Relaxed structures: Y3C2Br

Biaxial strain was applied to Y3C2Br in the (0001) plane. Positive strain is tensile. Indices refer to the conventional cell of the ordered crystal (P-3m1). The atoms and the rest of the lattice relaxed, so that the only stress is the imposed one.

Y3C2Br (P-3m1), relaxed in LDA (VASP):
{"group": "P-3m1", "cell": {"a": 3.617, "c": 9.788}, "sites": [["Br", "1a", 0, 0, 0], ["C", "2d", "1/3", "2/3", 0.3409], ["Y", "1b", 0, 0, 0.5], ["Y", "2d", "1/3", "2/3", 0.7727]]}

Y3C2Br (P-3m1), -1.5% biaxial strain in the (0001) plane, relaxed in LDA (VASP):
{"group": "P-3m1", "cell": {"a": 3.563, "c": 9.876}, "sites": [["Br", "1a", 0, 0, 0], ["C", "2d", "1/3", "2/3", 0.3419], ["Y", "1b", 0, 0, 0.5], ["Y", "2d", "1/3", "2/3", 0.7727]]}

Y3C2Br (P-3m1), -0.75% biaxial strain in the (0001) plane, relaxed in LDA (VASP):
{"group": "P-3m1", "cell": {"a": 3.59, "c": 9.833}, "sites": [["Br", "1a", 0, 0, 0], ["C", "2d", "1/3", "2/3", 0.3414], ["Y", "1b", 0, 0, 0.5], ["Y", "2d", "1/3", "2/3", 0.7727]]}

Y3C2Br (P-3m1), +0.75% biaxial strain in the (0001) plane, relaxed in LDA (VASP):
{"group": "P-3m1", "cell": {"a": 3.644, "c": 9.744}, "sites": [["Br", "1a", 0, 0, 0], ["C", "2d", "1/3", "2/3", 0.3404], ["Y", "1b", 0, 0, 0.5], ["Y", "2d", "1/3", "2/3", 0.7727]]}

Y3C2Br (P-3m1), +1.5% biaxial strain in the (0001) plane, relaxed in LDA (VASP):
{"group": "P-3m1", "cell": {"a": 3.671, "c": 9.7}, "sites": [["Br", "1a", 0, 0, 0], ["C", "2d", "1/3", "2/3", 0.3399], ["Y", "1b", 0, 0, 0.5], ["Y", "2d", "1/3", "2/3", 0.7728]]}

Y3C2Br (P-3m1), +1.5% biaxial strain in the (0001) plane, other dimensions held, relaxed in LDA (VASP):
{"group": "P-3m1", "cell": {"a": 3.671, "c": 9.788}, "sites": [["Br", "1a", 0, 0, 0], ["C", "2d", "1/3", "2/3", 0.3405], ["Y", "1b", 0, 0, 0.5], ["Y", "2d", "1/3", "2/3", 0.7716]]}
